Relaxed structures from a DFT study of the Al vacancy on Ca-terminated C15 Al2Ca(311)

They can include metastable forms and reference structures, such as a clean host or a free molecule. Learned potentials proposed many of the starting structures, and made any amorphous part.

A slab (Al56Ca30), relaxed in r2SCAN with the first 36 atoms held:
86
Lattice="8.4672 -9.3608 0 8.4672 9.3608 0 0 0 25" pbc="T T F"
Ca 5.645 -5.106 6.5
Ca 11.29 -5.106 6.5
Ca 8.467 4.255 6.5
Al 8.467 -3.404 6.801
Al 1.411 1.276 6.801
Al 4.234 1.276 6.801
Al 7.056 1.276 6.801
Al 9.878 1.276 6.801
Al 12.701 1.276 6.801
Al 15.523 1.276 6.801
Al 5.645 5.957 6.801
Al 11.29 5.957 6.801
Ca 5.645 -1.702 7.102
Ca 11.29 -1.702 7.102
Ca 8.467 7.659 7.102
Al 8.467 -5.957 8.004
Al 5.645 3.404 8.004
Al 11.29 3.404 8.004
Ca 2.822 -0.851 8.907
Ca 8.467 -0.851 8.907
Ca 14.112 -0.851 8.907
Al 8.467 -8.51 9.208
Al 4.234 -3.829 9.208
Al 7.056 -3.829 9.208
Al 9.878 -3.829 9.208
Al 12.701 -3.829 9.208
Al 5.645 0.851 9.208
Al 11.29 0.851 9.208
Al 7.056 5.531 9.208
Al 9.878 5.531 9.208
Ca 2.822 2.553 9.509
Ca 8.467 2.553 9.509
Ca 14.112 2.553 9.509
Al 5.645 -1.702 10.411
Al 11.29 -1.702 10.411
Al 8.467 7.659 10.411
Ca 11.275 3.413 11.327
Ca 8.482 -5.972 11.366
Ca 5.644 3.418 11.361
Al 5.65 -4.256 11.587
Al 11.283 -4.256 11.642
Al 1.404 0.433 11.624
Al 4.231 0.435 11.617
Al 7.05 0.445 11.602
Al 9.869 0.431 11.603
Al 12.691 0.431 11.62
Al 8.47 5.119 11.643
Al 15.528 0.433 11.668
Ca 2.82 -2.537 11.889
Ca 8.476 -2.542 11.879
Ca 14.11 -2.549 11.919
Al 14.116 2.595 12.724
Al 2.815 2.565 12.849
Al 8.465 2.579 12.826
Ca 5.671 -1.713 13.661
Ca 11.241 -1.702 13.758
Ca 8.516 7.659 13.754
Al 7.072 -4.662 13.996
Al 4.22 -4.621 13.972
Al 2.871 0.041 14.012
Al 8.449 0.032 14.011
Al 14.058 0.006 14.001
Al 9.868 -4.704 14.077
Al 12.708 -4.635 14.099
Al 7.06 4.744 14.114
Al 9.888 4.676 14.086
Ca 11.279 1.744 14.242
Ca 5.664 1.756 14.294
Ca 8.395 -7.688 14.445
Al 14.072 -2.497 15.249
Al 2.907 -2.634 15.293
Al 8.428 -2.607 15.276
Al 14.044 2.904 15.5
Al 4.338 -0.495 16.275
Al 7.024 -0.488 16.28
Ca 2.855 2.446 16.255
Ca 8.489 2.456 16.251
Al 8.418 -5.15 16.371
Al 1.639 -0.526 16.392
Al 9.77 -0.503 16.397
Al 11.414 4.11 16.358
Al 5.66 4.367 16.457
Ca 5.67 -3.493 16.792
Ca 11.218 -3.4 16.801
Ca 8.524 6.023 16.797
Ca 12.947 0.156 16.91

A slab (Al56Ca30), relaxed in r2SCAN with the first 36 atoms held:
86
Lattice="8.4672 -9.3608 0 8.4672 9.3608 0 0 0 25" pbc="T T F"
Ca 5.645 -5.106 6.5
Ca 11.29 -5.106 6.5
Ca 8.467 4.255 6.5
Al 8.467 -3.404 6.801
Al 1.411 1.276 6.801
Al 4.234 1.276 6.801
Al 7.056 1.276 6.801
Al 9.878 1.276 6.801
Al 12.701 1.276 6.801
Al 15.523 1.276 6.801
Al 5.645 5.957 6.801
Al 11.29 5.957 6.801
Ca 5.645 -1.702 7.102
Ca 11.29 -1.702 7.102
Ca 8.467 7.659 7.102
Al 8.467 -5.957 8.004
Al 5.645 3.404 8.004
Al 11.29 3.404 8.004
Ca 2.822 -0.851 8.907
Ca 8.467 -0.851 8.907
Ca 14.112 -0.851 8.907
Al 8.467 -8.51 9.208
Al 4.234 -3.829 9.208
Al 7.056 -3.829 9.208
Al 9.878 -3.829 9.208
Al 12.701 -3.829 9.208
Al 5.645 0.851 9.208
Al 11.29 0.851 9.208
Al 7.056 5.531 9.208
Al 9.878 5.531 9.208
Ca 2.822 2.553 9.509
Ca 8.467 2.553 9.509
Ca 14.112 2.553 9.509
Al 5.645 -1.702 10.411
Al 11.29 -1.702 10.411
Al 8.467 7.659 10.411
Ca 8.461 -5.951 11.352
Ca 5.645 3.427 11.374
Ca 11.296 3.41 11.352
Al 5.645 -4.244 11.615
Al 1.408 0.438 11.604
Al 4.236 0.444 11.604
Al 7.054 0.444 11.604
Al 9.882 0.439 11.604
Al 12.704 0.434 11.6
Al 15.52 0.434 11.6
Al 11.3 -4.247 11.658
Al 8.458 5.113 11.659
Ca 2.827 -2.533 11.896
Ca 8.463 -2.533 11.895
Ca 14.112 -2.55 11.895
Al 2.814 2.578 12.831
Al 8.476 2.577 12.831
Al 14.112 2.564 12.829
Ca 5.645 -1.701 13.703
Ca 11.288 -1.711 13.706
Ca 8.469 7.649 13.706
Al 14.112 0.023 14.008
Al 2.819 0.062 13.991
Al 8.471 0.062 13.991
Al 4.253 -4.666 14.077
Al 7.037 -4.666 14.077
Al 9.867 -4.657 14.087
Al 12.695 -4.662 14.135
Al 7.061 4.697 14.137
Al 9.891 4.704 14.087
Ca 8.445 -7.628 14.286
Ca 5.645 1.733 14.273
Ca 11.312 1.732 14.286
Al 14.112 -2.552 15.226
Al 2.843 -2.553 15.283
Al 8.448 -2.552 15.282
Ca 2.724 2.452 16.192
Ca 8.566 2.452 16.194
Al 12.705 -0.485 16.342
Al 15.52 -0.484 16.342
Al 1.408 -0.445 16.302
Al 4.242 -0.402 16.309
Al 7.048 -0.402 16.309
Al 9.882 -0.444 16.302
Ca 14.112 2.468 16.27
Al 8.454 -5.073 16.408
Al 11.305 4.288 16.408
Ca 5.646 -3.34 16.817
Ca 11.165 -3.313 16.794
Ca 8.592 6.047 16.794

A slab (Al56Ca30), relaxed in r2SCAN with the first 36 atoms held:
86
Lattice="8.4672 -9.3608 0 8.4672 9.3608 0 0 0 25" pbc="T T F"
Ca 5.645 -5.106 6.5
Ca 11.29 -5.106 6.5
Ca 8.467 4.255 6.5
Al 8.467 -3.404 6.801
Al 1.411 1.276 6.801
Al 4.234 1.276 6.801
Al 7.056 1.276 6.801
Al 9.878 1.276 6.801
Al 12.701 1.276 6.801
Al 15.523 1.276 6.801
Al 5.645 5.957 6.801
Al 11.29 5.957 6.801
Ca 5.645 -1.702 7.102
Ca 11.29 -1.702 7.102
Ca 8.467 7.659 7.102
Al 8.467 -5.957 8.004
Al 5.645 3.404 8.004
Al 11.29 3.404 8.004
Ca 2.822 -0.851 8.907
Ca 8.467 -0.851 8.907
Ca 14.112 -0.851 8.907
Al 8.467 -8.51 9.208
Al 4.234 -3.829 9.208
Al 7.056 -3.829 9.208
Al 9.878 -3.829 9.208
Al 12.701 -3.829 9.208
Al 5.645 0.851 9.208
Al 11.29 0.851 9.208
Al 7.056 5.531 9.208
Al 9.878 5.531 9.208
Ca 2.822 2.553 9.509
Ca 8.467 2.553 9.509
Ca 14.112 2.553 9.509
Al 5.645 -1.702 10.411
Al 11.29 -1.702 10.411
Al 8.467 7.659 10.411
Ca 8.456 -5.955 11.348
Ca 5.652 3.415 11.337
Ca 11.293 3.391 11.356
Al 5.646 -4.261 11.633
Al 7.061 0.44 11.608
Al 9.887 0.417 11.624
Al 12.69 0.426 11.645
Al 15.508 0.42 11.641
Al 1.419 0.453 11.602
Al 4.233 0.452 11.598
Al 8.487 5.105 11.621
Al 11.287 -4.227 11.658
Ca 2.832 -2.542 11.879
Ca 8.465 -2.539 11.9
Ca 14.114 -2.532 11.889
Al 14.077 2.548 12.833
Al 2.825 2.605 12.826
Al 8.484 2.578 12.816
Ca 5.605 -1.686 13.682
Ca 8.559 7.678 13.678
Ca 11.267 -1.735 13.825
Al 7.003 -4.66 14.034
Al 8.426 0.031 14.011
Al 2.844 0.101 14.005
Al 7.125 4.71 14.032
Al 9.865 -4.653 14.081
Al 12.708 -4.649 14.077
Al 14.109 -0.005 14.123
Al 9.909 4.686 14.07
Al 12.691 4.679 14.072
Ca 8.483 -7.614 14.297
Ca 5.631 1.775 14.294
Ca 11.265 1.685 14.354
Al 14.339 -2.57 15.086
Al 2.842 -2.557 15.311
Al 8.403 -2.569 15.267
Ca 14.162 2.491 16.228
Al 8.384 -5.079 16.313
Al 6.976 -0.46 16.274
Al 1.451 -0.419 16.288
Al 4.236 -0.405 16.294
Ca 8.443 2.496 16.255
Ca 2.825 2.671 16.276
Al 9.665 -0.457 16.388
Al 15.646 -0.433 16.38
Al 11.3 4.253 16.408
Al 5.687 4.395 16.351
Ca 5.621 -3.356 16.804
Ca 8.502 6.038 16.813
Ca 12.7 -1.147 17.184

A slab (Al56Ca30), relaxed in r2SCAN with the first 36 atoms held:
86
Lattice="8.4672 -9.3608 0 8.4672 9.3608 0 0 0 25" pbc="T T F"
Ca 5.645 -5.106 6.5
Ca 11.29 -5.106 6.5
Ca 8.467 4.255 6.5
Al 8.467 -3.404 6.801
Al 1.411 1.276 6.801
Al 4.234 1.276 6.801
Al 7.056 1.276 6.801
Al 9.878 1.276 6.801
Al 12.701 1.276 6.801
Al 15.523 1.276 6.801
Al 5.645 5.957 6.801
Al 11.29 5.957 6.801
Ca 5.645 -1.702 7.102
Ca 11.29 -1.702 7.102
Ca 8.467 7.659 7.102
Al 8.467 -5.957 8.004
Al 5.645 3.404 8.004
Al 11.29 3.404 8.004
Ca 2.822 -0.851 8.907
Ca 8.467 -0.851 8.907
Ca 14.112 -0.851 8.907
Al 8.467 -8.51 9.208
Al 4.234 -3.829 9.208
Al 7.056 -3.829 9.208
Al 9.878 -3.829 9.208
Al 12.701 -3.829 9.208
Al 5.645 0.851 9.208
Al 11.29 0.851 9.208
Al 7.056 5.531 9.208
Al 9.878 5.531 9.208
Ca 2.822 2.553 9.509
Ca 8.467 2.553 9.509
Ca 14.112 2.553 9.509
Al 5.645 -1.702 10.411
Al 11.29 -1.702 10.411
Al 8.467 7.659 10.411
Ca 11.297 3.386 11.335
Ca 8.452 -5.943 11.355
Ca 5.647 3.421 11.358
Al 5.64 -4.262 11.62
Al 7.054 0.44 11.627
Al 9.897 0.419 11.631
Al 12.687 0.419 11.64
Al 15.504 0.42 11.629
Al 1.416 0.455 11.593
Al 4.222 0.457 11.601
Al 8.492 5.089 11.602
Al 11.282 -4.229 11.655
Ca 2.829 -2.55 11.876
Ca 8.462 -2.517 11.907
Ca 14.106 -2.543 11.874
Al 2.808 2.618 12.842
Al 8.484 2.569 12.818
Al 14.099 2.563 12.839
Ca 8.56 7.649 13.649
Ca 5.577 -1.724 13.66
Ca 11.271 -1.729 13.836
Al 7.011 -4.651 14.048
Al 9.794 -4.672 14.021
Al 2.808 0.097 13.973
Al 7.165 4.666 14.044
Al 8.401 0.037 14.061
Al 14.13 -0.004 14.093
Al 9.916 4.661 14.061
Al 12.692 4.662 14.075
Al 12.62 -4.607 14.208
Ca 8.459 -7.649 14.305
Ca 11.289 1.729 14.284
Ca 5.614 1.777 14.324
Al 14.368 -2.595 14.978
Al 2.818 -2.617 15.297
Al 8.347 -2.522 15.284
Ca 8.424 2.469 16.246
Al 1.431 -0.453 16.257
Al 4.184 -0.452 16.256
Al 6.874 -0.446 16.27
Ca 14.148 2.433 16.269
Ca 2.808 2.617 16.338
Al 8.374 -5.093 16.399
Al 10.576 -3.598 16.362
Al 15.591 -0.508 16.374
Al 11.291 4.178 16.404
Al 5.718 4.402 16.381
Ca 5.593 -3.355 16.806
Ca 8.495 6.003 16.796
Ca 13.026 -2.107 17.546

A slab (Al56Ca30), relaxed in r2SCAN with the first 36 atoms held:
86
Lattice="8.4672 -9.3608 0 8.4672 9.3608 0 0 0 25" pbc="T T F"
Ca 5.645 -5.106 6.5
Ca 11.29 -5.106 6.5
Ca 8.467 4.255 6.5
Al 8.467 -3.404 6.801
Al 1.411 1.276 6.801
Al 4.234 1.276 6.801
Al 7.056 1.276 6.801
Al 9.878 1.276 6.801
Al 12.701 1.276 6.801
Al 15.523 1.276 6.801
Al 5.645 5.957 6.801
Al 11.29 5.957 6.801
Ca 5.645 -1.702 7.102
Ca 11.29 -1.702 7.102
Ca 8.467 7.659 7.102
Al 8.467 -5.957 8.004
Al 5.645 3.404 8.004
Al 11.29 3.404 8.004
Ca 2.822 -0.851 8.907
Ca 8.467 -0.851 8.907
Ca 14.112 -0.851 8.907
Al 8.467 -8.51 9.208
Al 4.234 -3.829 9.208
Al 7.056 -3.829 9.208
Al 9.878 -3.829 9.208
Al 12.701 -3.829 9.208
Al 5.645 0.851 9.208
Al 11.29 0.851 9.208
Al 7.056 5.531 9.208
Al 9.878 5.531 9.208
Ca 2.822 2.553 9.509
Ca 8.467 2.553 9.509
Ca 14.112 2.553 9.509
Al 5.645 -1.702 10.411
Al 11.29 -1.702 10.411
Al 8.467 7.659 10.411
Ca 8.464 -5.947 11.36
Ca 5.644 3.429 11.352
Ca 11.292 3.398 11.365
Al 5.647 -4.267 11.631
Al 11.291 -4.232 11.645
Al 1.426 0.449 11.595
Al 4.239 0.449 11.592
Al 7.062 0.436 11.605
Al 9.879 0.435 11.609
Al 12.69 0.44 11.633
Al 15.524 0.425 11.618
Al 8.474 5.104 11.627
Ca 2.832 -2.549 11.884
Ca 8.466 -2.541 11.895
Ca 14.111 -2.524 11.923
Al 2.827 2.601 12.821
Al 8.462 2.588 12.825
Al 14.096 2.559 12.842
Ca 5.614 -1.717 13.676
Ca 11.268 -1.67 13.732
Ca 8.551 7.628 13.658
Al 8.411 0.046 13.988
Al 2.849 0.074 13.981
Al 7.045 -4.675 14.086
Al 9.891 -4.65 14.097
Al 12.683 -4.619 14.105
Al 14.177 0.01 14.051
Al 7.068 4.723 14.086
Al 9.886 4.67 14.088
Al 12.711 4.657 14.089
Ca 8.488 -7.63 14.301
Ca 11.261 1.698 14.338
Ca 5.627 1.757 14.281
Al 2.849 -2.608 15.304
Al 8.422 -2.58 15.269
Al 14.195 -2.518 15.265
Al 1.455 -0.482 16.264
Al 4.253 -0.461 16.267
Al 6.974 -0.462 16.255
Al 9.684 -0.466 16.348
Al 15.68 -0.472 16.255
Ca 14.164 2.445 16.262
Ca 2.832 2.49 16.262
Ca 8.439 2.47 16.256
Al 8.47 -5.08 16.407
Al 11.303 4.223 16.409
Al 5.623 4.343 16.409
Ca 5.642 -3.382 16.814
Ca 11.264 -3.285 16.8
Ca 8.485 6.014 16.803

A slab (Al56Ca30), relaxed in r2SCAN with the first 36 atoms held:
86
Lattice="8.4672 -9.3608 0 8.4672 9.3608 0 0 0 25" pbc="T T F"
Ca 5.645 -5.106 6.5
Ca 11.29 -5.106 6.5
Ca 8.467 4.255 6.5
Al 8.467 -3.404 6.801
Al 1.411 1.276 6.801
Al 4.234 1.276 6.801
Al 7.056 1.276 6.801
Al 9.878 1.276 6.801
Al 12.701 1.276 6.801
Al 15.523 1.276 6.801
Al 5.645 5.957 6.801
Al 11.29 5.957 6.801
Ca 5.645 -1.702 7.102
Ca 11.29 -1.702 7.102
Ca 8.467 7.659 7.102
Al 8.467 -5.957 8.004
Al 5.645 3.404 8.004
Al 11.29 3.404 8.004
Ca 2.822 -0.851 8.907
Ca 8.467 -0.851 8.907
Ca 14.112 -0.851 8.907
Al 8.467 -8.51 9.208
Al 4.234 -3.829 9.208
Al 7.056 -3.829 9.208
Al 9.878 -3.829 9.208
Al 12.701 -3.829 9.208
Al 5.645 0.851 9.208
Al 11.29 0.851 9.208
Al 7.056 5.531 9.208
Al 9.878 5.531 9.208
Ca 2.822 2.553 9.509
Ca 8.467 2.553 9.509
Ca 14.112 2.553 9.509
Al 5.645 -1.702 10.411
Al 11.29 -1.702 10.411
Al 8.467 7.659 10.411
Ca 8.464 -5.963 11.365
Ca 5.646 3.429 11.351
Ca 11.293 3.414 11.36
Al 5.643 -4.267 11.63
Al 11.283 -4.257 11.627
Al 1.411 0.435 11.609
Al 4.227 0.436 11.606
Al 7.051 0.449 11.592
Al 9.863 0.449 11.595
Al 12.699 0.425 11.618
Al 15.534 0.44 11.633
Al 8.465 5.129 11.645
Ca 2.824 -2.541 11.895
Ca 8.458 -2.549 11.884
Ca 14.113 -2.524 11.923
Al 2.828 2.588 12.825
Al 8.463 2.601 12.821
Al 14.128 2.559 12.842
Ca 5.676 -1.717 13.676
Ca 11.205 -1.732 13.658
Ca 8.488 7.692 13.732
Al 2.879 0.046 13.988
Al 14.047 0.01 14.05
Al 8.44 0.074 13.981
Al 4.245 -4.675 14.086
Al 7.045 -4.703 14.089
Al 9.871 -4.69 14.088
Al 12.688 -4.637 14.085
Al 7.074 4.742 14.104
Al 9.867 4.711 14.097
Ca 8.496 -7.663 14.338
Ca 11.269 1.731 14.302
Ca 5.662 1.757 14.281
Al 2.867 -2.58 15.268
Al 8.441 -2.608 15.304
Al 14.029 -2.517 15.264
Al 1.605 -0.466 16.347
Al 4.316 -0.462 16.255
Al 7.037 -0.46 16.266
Al 9.833 -0.481 16.263
Al 12.543 -0.471 16.255
Ca 14.061 2.444 16.263
Ca 2.851 2.471 16.256
Ca 8.457 2.491 16.262
Al 8.454 -5.138 16.409
Al 5.667 4.345 16.409
Al 11.287 4.281 16.407
Ca 5.648 -3.382 16.814
Ca 11.272 -3.346 16.803
Ca 8.494 6.075 16.8
